Relaxed point defects in SrGd2O4 (Pnma)

Each is one defect in a periodic cell, named by the atoms that it adds and removes. Nearby atoms may have rearranged, and its site needn't be the most stable one. Unless it was free, the lattice is the bulk crystal's, which may come from another functional.

One interstitial Cd atom (CdGd24O48Sr12), relaxed in r2SCAN with the lattice free:
85
Lattice="10.1739 0.0303 -0.0466 10.2043 10.4786 -0.1115 20.2932 -0.0154 12.1002" pbc="T T T"
O 3.817 2.602 0.028
O 14.027 9.789 0.014
O 14.03 5.861 0.189
O 10.971 2.642 0.88
O 21.1 9.818 0.852
O 10.865 5.92 0.993
Gd 19.684 7.915 1.109
Gd 16.095 9.596 1.125
Gd 9.376 0.92 1.219
Gd 5.89 2.624 1.237
Gd 9.341 4.375 1.268
Gd 16.072 6.109 1.257
Sr 12.766 0.899 1.654
Sr 12.754 4.341 1.662
Sr 12.635 7.833 1.862
O 18.242 9.592 1.915
O 18.22 6.208 2.019
O 7.974 2.624 2.123
O 15.262 7.882 2.376
O 5.176 0.903 2.47
O 15.414 4.348 2.51
O 20.527 7.905 3.289
O 10.182 0.915 3.442
O 10.188 4.365 3.444
O 13.1 2.654 3.791
O 13.111 6.122 3.825
O 23.261 9.663 3.761
Sr 17.883 0.985 4.025
Sr 17.946 7.85 3.984
Sr 17.866 4.381 4.139
Gd 14.486 0.935 4.516
Gd 24.696 7.907 4.462
Gd 21.13 9.666 4.524
Gd 10.948 2.652 4.634
Gd 14.473 4.382 4.569
Gd 21.132 6.132 4.585
O 26.312 9.648 4.599
O 16.07 6.139 4.919
O 16.055 2.656 4.979
O 19.06 6.162 5.727
O 29.065 9.692 5.716
O 19.064 2.683 5.763
O 21.665 7.945 6.11
O 11.495 0.924 6.226
O 21.681 4.418 6.176
O 24.943 8.014 6.735
Gd 26.782 9.769 6.726
O 14.736 0.821 6.79
O 24.762 4.449 6.838
Gd 26.352 6.127 7.149
Gd 16.118 2.645 7.288
Gd 19.62 4.426 7.326
Gd 29.854 7.914 7.278
Gd 19.669 0.975 7.362
Sr 22.973 9.723 7.506
Sr 22.9 2.744 7.772
Sr 22.928 6.224 7.761
O 27.647 7.928 7.977
O 17.513 0.964 8.109
O 27.626 4.444 8.096
O 30.517 6.193 8.498
O 30.373 9.674 8.542
O 20.324 2.704 8.586
Cd 25.483 8.618 8.918
O 25.287 2.629 9.299
O 25.281 6.287 9.347
O 32.974 8.135 9.253
O 22.566 0.913 9.803
O 22.549 4.422 9.845
Sr 28.201 9.729 10.108
Sr 28 2.712 10.179
Sr 27.825 6.224 10.241
Gd 24.703 4.383 10.585
Gd 31.517 9.526 10.576
Gd 24.676 0.922 10.656
Gd 21.21 2.598 10.708
Gd 31.254 6.09 10.676
O 29.749 4.363 11.041
O 29.625 7.866 10.974
O 19.632 0.949 11.068
Gd 34.361 7.718 11.059
O 26.765 0.892 11.736
O 26.752 4.355 11.747
O 32.293 7.759 11.705
O 36.731 7.789 11.773
